Relaxed structures from a DFT study of an adlayer of IrCp on Al/Ir-terminated IrAl(110)

They can include metastable forms and reference structures, such as a clean host or a free molecule. Learned potentials proposed many of the starting structures, and made any amorphous part.

A slab (Al56C40H40Ir64), relaxed in rev-vdW-DF2 with the first 56 atoms held:
200
Lattice="14.7277 0 0 -4.9092 12.1497 0 0 0 25" pbc="T T F"
Al 3.682 0 6
Al 11.046 0 6
Ir 1.227 0.868 6
Ir 8.591 0.868 6
Al 6.137 1.736 6
Al 13.5 1.736 6
Ir 3.682 2.603 6
Ir 11.046 2.603 6
Al 1.227 3.471 6
Al 8.591 3.471 6
Ir -1.227 4.339 6
Ir 6.137 4.339 6
Al 3.682 5.207 6
Al 11.046 5.207 6
Ir 1.227 6.075 6
Ir 8.591 6.075 6
Al -1.227 6.943 6
Al 6.137 6.943 6
Ir 3.682 7.811 6
Ir 11.046 7.811 6
Al 1.227 8.678 6
Al 8.591 8.678 6
Ir -1.227 9.546 6
Ir 6.137 9.546 6
Al -3.682 10.414 6
Al 3.682 10.414 6
Ir 1.227 11.282 6
Ir 8.591 11.282 6
Al 0 0 8.126
Al 7.364 0 8.126
Ir 4.909 0.868 8.126
Ir 12.273 0.868 8.126
Al 2.455 1.736 8.126
Al 9.819 1.736 8.126
Ir 0 2.603 8.126
Ir 7.364 2.603 8.126
Al 4.909 3.471 8.126
Al 12.273 3.471 8.126
Ir 2.455 4.339 8.126
Ir 9.819 4.339 8.126
Al 0 5.207 8.126
Al 7.364 5.207 8.126
Ir -2.455 6.075 8.126
Ir 4.909 6.075 8.126
Al 2.455 6.943 8.126
Al 9.819 6.943 8.126
Ir 0 7.811 8.126
Ir 7.364 7.811 8.126
Al -2.455 8.678 8.126
Al 4.909 8.678 8.126
Ir 2.455 9.546 8.126
Ir 9.819 9.546 8.126
Al 0 10.414 8.126
Al 7.364 10.414 8.126
Ir -2.455 11.282 8.126
Ir 4.909 11.282 8.126
Al 11.067 0.011 10.236
Ir 1.216 0.862 10.223
Ir 8.597 0.881 10.222
Al 13.483 1.726 10.232
Ir 3.681 2.622 10.212
Ir 11.03 2.633 10.198
Ir -1.209 4.324 10.2
Ir 6.116 4.331 10.242
Al 11.044 5.226 10.172
Ir 1.228 6.047 10.238
Ir 8.574 6.073 10.208
Ir 3.66 7.803 10.207
Ir 11.028 7.854 10.186
Al 8.593 8.677 10.241
Ir -1.218 9.547 10.201
Ir 6.151 9.541 10.215
Ir 1.24 11.28 10.227
Ir 8.617 11.267 10.218
Al 6.144 1.733 10.264
Al 1.241 3.466 10.294
Al 8.574 3.473 10.251
Al -1.231 6.948 10.266
Al 6.1 6.921 10.284
Al 1.205 8.664 10.28
Al -3.663 10.43 10.275
Al 3.701 10.42 10.253
Al -1.2 12.134 10.285
Al 3.668 5.199 10.364
Ir 12.268 0.876 12.249
Ir 12.157 6.022 12.195
Ir 5.001 0.896 12.308
Al 2.56 1.584 12.272
Ir -0.069 2.636 12.297
Ir 9.809 4.355 12.254
Ir -0.065 7.848 12.328
Ir 7.46 7.822 12.298
Ir 9.739 9.528 12.334
Ir 2.536 9.557 12.282
Ir -2.417 11.201 12.307
Ir 4.92 11.29 12.314
Ir 7.45 2.66 12.363
Al 12.259 3.465 12.429
Al -0.101 5.284 12.432
Ir 4.895 6.118 12.393
Al 2.293 6.861 12.424
Al -2.657 8.543 12.448
Al 0.05 0.016 12.514
Al 7.414 0.027 12.491
Al 9.863 1.721 12.544
Al 4.928 3.543 12.495
Ir 2.356 4.204 12.468
Al 7.327 5.263 12.539
Al 5.12 8.761 12.478
Al 0.191 10.538 12.539
Al 9.81 6.914 12.572
Al 7.348 10.515 12.601
Ir 3.626 7.88 14.145
Ir -1.238 9.432 14.17
Ir 1.228 1.716 14.338
Ir 3.712 2.342 14.436
Ir 8.712 3.611 14.427
Ir 8.423 8.904 14.461
Ir 3.661 10.437 14.508
Ir 0.305 4.003 14.576
H -1.868 5.918 14.811
H 12.854 1.031 15.033
H 6.461 1.723 15.01
H 8.352 1.088 15.137
H 5.813 4.285 15.11
H 0.632 6.85 15.146
H -3.91 9.793 15.094
H 11.309 4.462 15.183
H -4.607 11.654 15.219
H 3.154 6.017 15.311
H 1.235 11.662 15.287
C -1.105 5.456 15.439
C 5.595 2.105 15.53
H 5.756 8.73 15.509
C -2.928 9.675 15.543
C 8.289 0.125 15.639
C 5.239 3.489 15.566
C 0.232 5.947 15.605
H 9.336 6.176 15.579
H -2.115 11.762 15.617
C 0.221 0.481 15.722
C 10.389 4.222 15.694
H 7.086 11.091 15.74
C 2.203 11.443 15.729
H 5.747 6.143 15.761
H -2.834 7.451 15.823
C -1.978 10.708 15.831
C 13.54 0.931 15.88
C 9.318 5.135 15.885
C -2.348 8.418 15.908
C 6.769 8.866 15.877
C 3.631 6.762 15.986
C 7.476 10.114 15.995
H 10.522 2.007 16.052
C 9.938 2.923 16.113
C 4.584 1.374 16.233
H 12.666 3.559 16.239
C -1.207 4.213 16.157
H 7.464 6.785 16.25
C 7.678 7.839 16.245
C 4.038 3.618 16.334
C 4.457 11.581 16.273
H 4.576 0.312 16.422
C 4.982 6.503 16.439
C -1.031 8.673 16.394
C -0.816 10.084 16.373
C 2.556 10.254 16.44
H 5.473 11.945 16.385
C 8.209 4.406 16.463
C 0.923 5.04 16.48
C 8.78 9.857 16.527
C 8.605 3.051 16.64
H 3.563 4.55 16.585
C 8.926 8.45 16.619
C 3.62 2.324 16.723
H 1.908 9.418 16.668
C 3.957 10.325 16.74
H 0.075 10.572 16.747
C 0.046 3.979 16.808
H 7.25 4.813 16.775
H -0.343 7.938 16.795
H 9.518 10.59 16.826
H 1.924 5.163 16.858
H 9.818 7.931 16.959
C 0.75 0.493 17.11
H 8.006 2.266 17.093
C 13.28 1.149 17.205
C 2.915 7.22 17.178
H 1.853 7.441 17.236
H 4.523 9.55 17.249
H 2.729 2.091 17.3
H 1.733 0.141 17.407
H 0.292 3.107 17.406
H 12.333 1.476 17.638
C 5.095 6.838 17.77
C -0.248 0.874 17.967
C 3.799 7.267 18.233
H 6 6.811 18.377
H -0.167 0.937 19.052
H 3.564 7.576 19.251

A slab (Al56C40H40Ir64), relaxed in rev-vdW-DF2 with the first 56 atoms held:
200
Lattice="14.7277 0 0 -4.9092 12.1497 0 0 0 25" pbc="T T F"
Al 3.682 0 6
Al 11.046 0 6
Ir 1.227 0.868 6
Ir 8.591 0.868 6
Al 6.137 1.736 6
Al 13.5 1.736 6
Ir 3.682 2.603 6
Ir 11.046 2.603 6
Al 1.227 3.471 6
Al 8.591 3.471 6
Ir -1.227 4.339 6
Ir 6.137 4.339 6
Al 3.682 5.207 6
Al 11.046 5.207 6
Ir 1.227 6.075 6
Ir 8.591 6.075 6
Al -1.227 6.943 6
Al 6.137 6.943 6
Ir 3.682 7.811 6
Ir 11.046 7.811 6
Al 1.227 8.678 6
Al 8.591 8.678 6
Ir -1.227 9.546 6
Ir 6.137 9.546 6
Al -3.682 10.414 6
Al 3.682 10.414 6
Ir 1.227 11.282 6
Ir 8.591 11.282 6
Al 0 0 8.126
Al 7.364 0 8.126
Ir 4.909 0.868 8.126
Ir 12.273 0.868 8.126
Al 2.455 1.736 8.126
Al 9.819 1.736 8.126
Ir 0 2.603 8.126
Ir 7.364 2.603 8.126
Al 4.909 3.471 8.126
Al 12.273 3.471 8.126
Ir 2.455 4.339 8.126
Ir 9.819 4.339 8.126
Al 0 5.207 8.126
Al 7.364 5.207 8.126
Ir -2.455 6.075 8.126
Ir 4.909 6.075 8.126
Al 2.455 6.943 8.126
Al 9.819 6.943 8.126
Ir 0 7.811 8.126
Ir 7.364 7.811 8.126
Al -2.455 8.678 8.126
Al 4.909 8.678 8.126
Ir 2.455 9.546 8.126
Ir 9.819 9.546 8.126
Al 0 10.414 8.126
Al 7.364 10.414 8.126
Ir -2.455 11.282 8.126
Ir 4.909 11.282 8.126
Al 11.054 0.007 10.246
Ir 1.242 0.846 10.231
Ir 8.587 0.881 10.239
Al 13.489 1.729 10.229
Ir 3.684 2.604 10.194
Ir 11.018 2.636 10.199
Ir -1.231 4.34 10.186
Ir 6.118 4.325 10.243
Al 11.05 5.226 10.189
Ir 1.222 6.071 10.23
Ir 8.58 6.068 10.213
Ir 3.669 7.815 10.209
Ir 11.033 7.827 10.198
Al 8.581 8.671 10.244
Ir -1.196 9.532 10.198
Ir 6.147 9.551 10.224
Al -3.651 10.413 10.232
Ir 1.246 11.291 10.229
Ir 8.623 11.268 10.21
Al 6.138 1.731 10.288
Al 1.235 3.48 10.287
Al 8.562 3.466 10.261
Al 3.679 5.212 10.323
Al -1.25 6.931 10.257
Al 6.118 6.931 10.29
Al 1.239 8.679 10.254
Al 3.695 10.425 10.27
Al -1.186 12.14 10.271
Ir 12.255 0.873 12.239
Ir 4.963 0.867 12.321
Al 2.528 1.64 12.291
Ir -0.133 2.675 12.277
Ir 9.801 4.36 12.258
Ir 12.214 6.057 12.292
Ir -0.067 7.81 12.278
Ir 7.462 7.837 12.322
Ir 2.512 9.556 12.296
Ir 9.789 9.565 12.286
Ir -2.423 11.191 12.263
Ir 4.895 11.272 12.334
Ir 7.441 2.652 12.395
Al 12.226 3.484 12.407
Ir 2.443 4.318 12.355
Ir 4.925 6.099 12.361
Al 0.014 0.006 12.507
Al 4.955 3.507 12.527
Al -0.023 5.2 12.468
Al 2.335 6.9 12.464
Al -2.675 8.556 12.5
Al 5.081 8.722 12.492
Al 0.124 10.431 12.48
Al 7.364 0 12.613
Al 9.852 1.702 12.559
Al 7.333 5.259 12.555
Al 9.82 6.917 12.56
Al 7.332 10.494 12.59
Ir 1.003 1.685 14.237
Ir 3.616 7.964 14.232
Ir -1.145 9.165 14.289
Ir 3.529 2.505 14.417
Ir 8.811 3.553 14.447
Ir -0.879 6.574 14.511
Ir 8.696 9.024 14.452
H -2.302 11.991 14.526
Ir 3.56 10.479 14.574
H 1.151 4.373 14.754
H 12.593 1.122 14.96
H 5.68 4.374 15.125
C -1.903 11.126 15.057
H 9.718 11.531 15.074
H 0.265 11.58 15.068
H 8.379 1.139 15.173
H 6.195 1.768 15.329
H -1.363 3.695 15.294
H 11.498 4.12 15.305
C 0.444 4.97 15.33
H 3.463 6.275 15.362
H -3.709 9.878 15.449
C -0.534 10.949 15.437
C -0.064 0.39 15.503
H 9.71 6.051 15.538
H 6.055 8.67 15.476
C 5.016 3.649 15.58
C -0.899 4.611 15.642
H 5.791 11.983 15.626
C 8.492 0.196 15.701
C 13.401 1.12 15.697
C 5.3 2.247 15.714
H 6.004 6.244 15.679
C -2.664 10.076 15.656
C 10.521 4.002 15.754
H 1.616 6.819 15.833
C 9.552 5.034 15.876
C 0.713 6.238 15.943
H 7.804 6.697 15.871
C 7.06 8.787 15.868
C 4.811 11.65 15.952
C 3.967 6.959 16.108
C 7.996 7.735 16.068
H 7.337 11.02 16.113
H 10.424 1.824 16.249
C 9.925 2.785 16.217
C 3.744 3.901 16.2
C 7.736 10.015 16.171
H 3.247 4.849 16.341
C -0.462 9.844 16.345
C 2.518 11.565 16.254
H 1.484 11.868 16.313
C 4.197 1.644 16.4
C 8.348 4.446 16.436
C 5.311 6.562 16.449
C -1.452 5.619 16.498
C 9.238 8.306 16.507
C -1.797 9.318 16.483
C 9.06 9.713 16.618
C 4.489 10.44 16.645
H 4.109 0.611 16.71
C 0.713 0.665 16.713
C 3.242 2.675 16.686
C 8.597 3.068 16.681
H 7.422 4.951 16.695
C -0.436 6.602 16.71
H 10.154 7.763 16.733
H 0.44 9.468 16.82
C 3.075 10.391 16.829
H 1.681 0.227 16.943
C 13.43 1.744 16.932
H 12.282 5.618 16.938
H 5.171 9.676 17.002
H 9.775 10.435 16.996
H 7.905 2.367 17.139
H -2.115 8.482 17.094
H 2.293 2.548 17.193
H 2.552 9.597 17.347
H 12.647 2.371 17.359
C 3.325 7.257 17.392
H -0.496 7.454 17.374
C -0.039 1.474 17.554
H 2.285 7.522 17.557
C 5.513 6.71 17.802
H 6.444 6.554 18.349
C 4.269 7.138 18.388
H 0.274 1.854 18.527
H 4.103 7.329 19.448

A slab (Al56C40H40Ir64), relaxed in rev-vdW-DF2 with the first 56 atoms held:
200
Lattice="14.7277 0 0 -4.9092 12.1497 0 0 0 25" pbc="T T F"
Al 3.682 0 6
Al 11.046 0 6
Ir 1.227 0.868 6
Ir 8.591 0.868 6
Al 6.137 1.736 6
Al 13.5 1.736 6
Ir 3.682 2.603 6
Ir 11.046 2.603 6
Al 1.227 3.471 6
Al 8.591 3.471 6
Ir -1.227 4.339 6
Ir 6.137 4.339 6
Al 3.682 5.207 6
Al 11.046 5.207 6
Ir 1.227 6.075 6
Ir 8.591 6.075 6
Al -1.227 6.943 6
Al 6.137 6.943 6
Ir 3.682 7.811 6
Ir 11.046 7.811 6
Al 1.227 8.678 6
Al 8.591 8.678 6
Ir -1.227 9.546 6
Ir 6.137 9.546 6
Al -3.682 10.414 6
Al 3.682 10.414 6
Ir 1.227 11.282 6
Ir 8.591 11.282 6
Al 0 0 8.126
Al 7.364 0 8.126
Ir 4.909 0.868 8.126
Ir 12.273 0.868 8.126
Al 2.455 1.736 8.126
Al 9.819 1.736 8.126
Ir 0 2.603 8.126
Ir 7.364 2.603 8.126
Al 4.909 3.471 8.126
Al 12.273 3.471 8.126
Ir 2.455 4.339 8.126
Ir 9.819 4.339 8.126
Al 0 5.207 8.126
Al 7.364 5.207 8.126
Ir -2.455 6.075 8.126
Ir 4.909 6.075 8.126
Al 2.455 6.943 8.126
Al 9.819 6.943 8.126
Ir 0 7.811 8.126
Ir 7.364 7.811 8.126
Al -2.455 8.678 8.126
Al 4.909 8.678 8.126
Ir 2.455 9.546 8.126
Ir 9.819 9.546 8.126
Al 0 10.414 8.126
Al 7.364 10.414 8.126
Ir -2.455 11.282 8.126
Ir 4.909 11.282 8.126
Al 11.042 0.007 10.215
Ir 1.225 0.869 10.205
Ir 8.575 0.878 10.219
Al 13.473 1.719 10.212
Ir 3.68 2.616 10.209
Ir 11.028 2.635 10.2
Al 8.57 3.464 10.249
Ir -1.216 4.322 10.202
Ir 6.134 4.352 10.229
Ir 1.232 6.067 10.228
Ir 8.593 6.061 10.217
Ir 3.65 7.835 10.209
Ir 11.06 7.797 10.213
Al 8.59 8.654 10.238
Ir -1.21 9.538 10.2
Ir 6.142 9.538 10.226
Al -3.662 10.407 10.223
Ir 8.609 11.248 10.187
Ir 1.234 11.3 10.223
Al 3.684 0.002 10.299
Al 6.125 1.741 10.302
Al 1.235 3.469 10.271
Al 3.685 5.224 10.273
Al 11.081 5.215 10.258
Al -1.216 6.929 10.312
Al 6.129 6.955 10.254
Al 1.22 8.679 10.296
Al 3.684 10.416 10.274
Ir 12.243 0.843 12.21
Ir -0.091 2.618 12.249
Ir 9.767 4.301 12.282
Ir 12.3 5.966 12.348
Ir 4.925 6.159 12.273
Ir 7.468 7.817 12.326
Ir 9.764 9.495 12.29
Ir -2.513 11.19 12.264
Ir 4.91 11.278 12.293
Al 9.78 12.112 12.343
Ir 4.898 0.947 12.371
Al 2.328 1.558 12.425
Ir 7.449 2.654 12.373
Al 5.025 3.627 12.44
Ir 2.429 4.263 12.354
Al 2.373 6.915 12.428
Ir -0.038 7.873 12.353
Ir 2.52 9.586 12.362
Al 0.176 10.562 12.411
Al 9.839 1.701 12.495
Al 0.083 5.275 12.482
Al 9.839 6.853 12.508
Al -2.665 8.489 12.468
Al 7.339 10.484 12.538
Al 7.371 0.043 12.57
Al 12.155 3.388 12.572
Al 7.331 5.282 12.615
Al 5.117 8.777 12.628
Ir -1.232 9.53 14.083
Ir 3.839 2.574 14.256
Ir 3.57 7.978 14.333
Ir -1.104 4.199 14.427
Ir 8.506 8.949 14.428
Ir 1.331 2.981 14.46
Ir 8.644 3.738 14.487
H 3.876 5.088 14.607
Ir 3.687 10.653 14.593
H 0.047 0.42 14.789
H 7.98 1.367 14.883
H -0.567 6.671 14.957
H -0.171 12.042 14.956
C 3.7 5.963 15.215
H 11.554 6.602 15.221
H 10.523 0.522 15.311
C 0.059 1.401 15.269
H 12.568 1.804 15.29
H 1.474 5.972 15.26
H -2.785 11.705 15.315
C 13.566 2.228 15.424
C -0.618 11.157 15.395
H 7.491 11.429 15.445
C 8.275 0.49 15.46
H 5.981 1.569 15.511
H 9.408 6.295 15.505
H 5.523 4.143 15.57
C 2.403 6.431 15.582
C -2.025 10.985 15.596
C 9.622 0.06 15.709
C -1.057 6.051 15.719
H 5.757 6.703 15.726
H 5.972 9.181 15.652
H 1.115 9.76 15.747
H 11.192 4.255 15.765
C 4.685 6.793 15.845
C 0.052 9.957 15.837
C 7.832 10.459 15.805
C 9.204 5.293 15.874
C 5.137 1.996 16.041
C 4.864 3.416 16.037
C 10.137 4.226 16.016
C -2.457 6.36 16.005
C 7.01 9.271 15.954
C -2.225 9.681 16.128
C 1.068 1.822 16.211
C 9.163 10.149 16.234
C 2.492 11.768 16.181
H 1.42 11.852 16.234
C -0.815 3.294 16.331
C 7.904 4.782 16.265
H 6.975 5.338 16.289
C -0.944 9.055 16.297
H 10.001 10.836 16.269
C 2.573 7.565 16.422
H -3.169 9.209 16.351
C 9.419 3.088 16.508
C 7.844 8.236 16.453
H 1.94 1.276 16.569
C 0.645 3.13 16.605
C 3.986 7.777 16.596
C 9.178 8.762 16.571
C 4.645 11.088 16.6
H 9.862 2.124 16.727
C 8.05 3.432 16.701
H 7.547 7.229 16.715
H -0.766 8.083 16.742
H 1.773 8.126 16.896
H 10.037 8.187 16.908
C 3.272 10.817 16.881
C -0.433 5.951 17.047
H 5.493 10.584 17.046
H 7.264 2.79 17.086
H -1.486 3.72 17.08
C 4.498 1.448 17.197
C 4.021 3.681 17.171
H 0.621 5.785 17.24
H 4.449 8.531 17.222
H 1.201 3.758 17.296
H 3.611 4.653 17.439
C 12.06 6.316 17.366
H 4.509 0.404 17.506
H 2.886 10.052 17.547
C 3.832 2.485 17.873
H 11.108 6.432 17.886
C -1.403 6.075 18.012
H 3.229 2.366 18.773
H -1.246 6.018 19.09

A slab (Al56C45H45Ir65), relaxed in rev-vdW-DF2 with the first 56 atoms held:
211
Lattice="14.7277 0 0 -4.9092 12.1497 0 0 0 25" pbc="T T F"
Al 3.682 0 6
Al 11.046 0 6
Ir 1.227 0.868 6
Ir 8.591 0.868 6
Al 6.137 1.736 6
Al 13.5 1.736 6
Ir 3.682 2.603 6
Ir 11.046 2.603 6
Al 1.227 3.471 6
Al 8.591 3.471 6
Ir -1.227 4.339 6
Ir 6.137 4.339 6
Al 3.682 5.207 6
Al 11.046 5.207 6
Ir 1.227 6.075 6
Ir 8.591 6.075 6
Al -1.227 6.943 6
Al 6.137 6.943 6
Ir 3.682 7.811 6
Ir 11.046 7.811 6
Al 1.227 8.678 6
Al 8.591 8.678 6
Ir -1.227 9.546 6
Ir 6.137 9.546 6
Al -3.682 10.414 6
Al 3.682 10.414 6
Ir 1.227 11.282 6
Ir 8.591 11.282 6
Al 0 0 8.126
Al 7.364 0 8.126
Ir 4.909 0.868 8.126
Ir 12.273 0.868 8.126
Al 2.455 1.736 8.126
Al 9.819 1.736 8.126
Ir 0 2.603 8.126
Ir 7.364 2.603 8.126
Al 4.909 3.471 8.126
Al 12.273 3.471 8.126
Ir 2.455 4.339 8.126
Ir 9.819 4.339 8.126
Al 0 5.207 8.126
Al 7.364 5.207 8.126
Ir -2.455 6.075 8.126
Ir 4.909 6.075 8.126
Al 2.455 6.943 8.126
Al 9.819 6.943 8.126
Ir 0 7.811 8.126
Ir 7.364 7.811 8.126
Al -2.455 8.678 8.126
Al 4.909 8.678 8.126
Ir 2.455 9.546 8.126
Ir 9.819 9.546 8.126
Al 0 10.414 8.126
Al 7.364 10.414 8.126
Ir -2.455 11.282 8.126
Ir 4.909 11.282 8.126
Ir 1.217 0.876 10.226
Ir 8.579 0.86 10.233
Al 6.135 1.742 10.228
Ir 3.675 2.623 10.183
Ir 11.054 2.607 10.193
Al 8.571 3.447 10.242
Al 3.712 5.223 10.239
Ir 1.224 6.071 10.19
Ir 8.599 6.054 10.19
Al 6.14 6.929 10.238
Ir 3.705 7.81 10.236
Ir 11.05 7.813 10.227
Al 1.258 8.7 10.233
Ir -1.228 9.564 10.197
Ir 6.115 9.56 10.213
Al 3.68 10.411 10.249
Ir 1.242 11.272 10.2
Ir 8.584 11.268 10.195
Al 6.106 12.132 10.244
Al 3.683 0.009 10.251
Al 13.517 1.751 10.312
Al 1.195 3.459 10.297
Ir -1.231 4.349 10.25
Ir 6.139 4.333 10.256
Al 11.076 5.229 10.3
Al -1.249 6.938 10.316
Al 8.581 8.669 10.254
Al -3.684 10.418 10.304
Ir 4.95 0.911 12.227
Ir 9.753 4.253 12.247
Ir 2.538 4.42 12.249
Ir 7.314 7.767 12.238
Ir 12.174 0.77 12.263
Ir 0.101 7.917 12.25
Ir 9.766 9.505 12.313
Ir 2.45 9.58 12.342
Ir -2.421 11.35 12.323
Al 2.587 1.897 12.384
Ir 0.003 2.614 12.409
Ir 7.371 2.58 12.37
Al 12.147 3.342 12.445
Al 0.181 5.329 12.449
Ir 4.92 6.054 12.385
Ir 12.25 6.116 12.421
Al 9.697 6.795 12.398
Al 2.433 6.941 12.412
Al -2.278 8.812 12.409
Ir 4.89 11.263 12.365
Al 9.655 12.037 12.381
Al 9.884 1.755 12.484
Al 7.324 5.171 12.542
Al 4.935 8.716 12.514
Al 7.335 10.34 12.481
Al 0.009 10.487 12.457
Al 2.411 12.106 12.489
Al 4.981 3.479 12.581
Ir 1.316 0.759 14.054
Ir -1.288 4.445 14.103
Ir 10.933 8.009 14.067
Ir 8.471 1.045 14.401
Ir 3.874 7.502 14.416
Ir 8.454 3.614 14.537
Ir 3.83 4.945 14.547
Ir 10.875 0.154 14.603
Ir 1.507 8.282 14.587
H 13.847 0.381 14.731
H -1.429 7.641 14.703
H 3.704 1.973 14.811
H 8.399 6.575 14.774
H 5.645 0.269 14.941
H 6.774 7.976 15.132
H 10.719 5.345 15.232
H 4.803 9.794 15.243
H -0.659 10.191 15.249
C 12.965 0.197 15.348
C -0.582 7.948 15.315
H 2.861 10.784 15.263
C 3.634 2.879 15.407
H 1.446 3.385 15.363
C 8.531 5.682 15.38
H 10.116 9.739 15.397
H 7.848 10.106 15.385
C 9.767 5.033 15.65
C -0.176 9.286 15.609
C 2.449 3.611 15.714
C 7.49 11.085 15.694
H -3.561 11.243 15.749
C 6.36 0.293 15.765
C 4.803 8.844 15.793
C 2.734 11.741 15.78
H 12.384 2.277 15.876
H 5.771 3.227 15.886
H 11.972 3.933 15.891
H 6.444 5.216 15.934
H 0.307 5.969 15.857
C 6.041 8.075 15.932
C 12.199 1.222 15.979
C 4.745 3.56 15.995
C 7.487 4.939 16.008
C 0.318 7.051 15.963
C 10.474 8.852 15.966
C 1.627 0.121 16.054
C 12.868 4.505 16.17
H -1.032 12.006 16.166
H 8.441 7.986 16.445
C 9.5 3.908 16.497
C 2.821 4.711 16.548
C 0.937 9.219 16.517
C 2.973 0.225 16.637
H -0.336 2.852 16.599
C 6.392 11.332 16.587
C 8.085 3.844 16.722
C 4.239 4.684 16.734
C 1.239 7.834 16.733
H -2.228 9.632 16.678
C 11.178 0.596 16.761
H 11.828 6.44 16.762
C 9.439 8.212 16.79
H 10.236 3.218 16.894
C -0.757 3.82 16.859
C -3.137 9.091 16.905
C 6.177 0.904 17.001
H 2.136 5.436 16.968
C -2.121 5.708 16.959
H 1.422 10.076 16.974
C 0.742 0.713 17.08
H 14.386 0.707 17.057
C 4.167 8.764 17.109
H 5.809 10.56 17.077
C 3.264 11.965 17.122
C 6.111 7.572 17.221
H 5.32 1.501 17.292
H 7.572 3.084 17.307
H 4.812 5.41 17.308
H 10.445 1.097 17.385
H 2.032 7.457 17.37
H 3.273 9.303 17.394
H 4.159 11.512 17.524
H 6.913 6.964 17.637
C 7.291 0.601 17.839
C 2.889 0.843 17.856
C -0.38 4.587 17.94
C 4.953 8.003 17.948
C -1.234 5.746 18.009
C 1.505 1.151 18.127
C 9.914 8.038 18.06
C 11.251 8.591 18.131
H 3.713 1.05 18.537
H 0.417 4.341 18.642
H -1.179 6.53 18.764
H 7.417 0.928 18.871
H 9.372 7.592 18.894
H 1.127 1.61 19.04
H 4.744 7.776 18.994
H -2.857 8.63 19.027
